Relaxed surfaces of AlHf3S6 (I41/amd)

Miller indices refer to the conventional cell with roughly a = 7.3 Å, c = 30.8 Å. A slab's termination, or an adsorbate's site, needn't be the most stable one. Unless it was free, the lattice is the bulk crystal's, which may come from another functional.

A (001) slab (4 Al, 12 Hf and 24 S atoms), relaxed in r2SCAN+rVV10:
40
Lattice="7.2624 0 0 0 7.2624 0 0 0 28.1074" pbc="T T F"
S 0 3.789 7.403
S 0 7.105 7.403
S 3.631 3.691 7.575
S 3.631 7.203 7.575
Hf 1.941 5.447 8.012
Hf 5.321 5.447 8.012
Al 0 1.816 8.503
S 1.778 1.816 9.992
S 5.485 1.816 9.992
Hf 3.631 0.054 10.207
Hf 3.631 3.577 10.207
S 1.838 5.447 10.436
S 5.424 5.447 10.436
Al 0 5.447 11.781
Hf 2 1.816 12.494
Hf 5.262 1.816 12.494
S 3.631 3.638 12.788
S 3.631 7.256 12.788
S 0 0.104 12.917
S 0 3.527 12.917
S 1.711 1.816 15.19
S 5.551 1.816 15.19
S 1.822 5.447 15.32
S 5.44 5.447 15.32
Hf 0 3.816 15.613
Hf 0 7.078 15.613
Al 3.631 1.816 16.326
S 3.631 3.654 17.671
S 3.631 7.24 17.671
Hf 1.762 5.447 17.9
Hf 5.501 5.447 17.9
S 0 0.038 18.115
S 0 3.593 18.115
Al 0 1.816 19.604
Hf 3.631 3.757 20.095
Hf 3.631 7.137 20.095
S 1.875 5.447 20.532
S 5.387 5.447 20.532
S 1.973 1.816 20.704
S 5.289 1.816 20.704
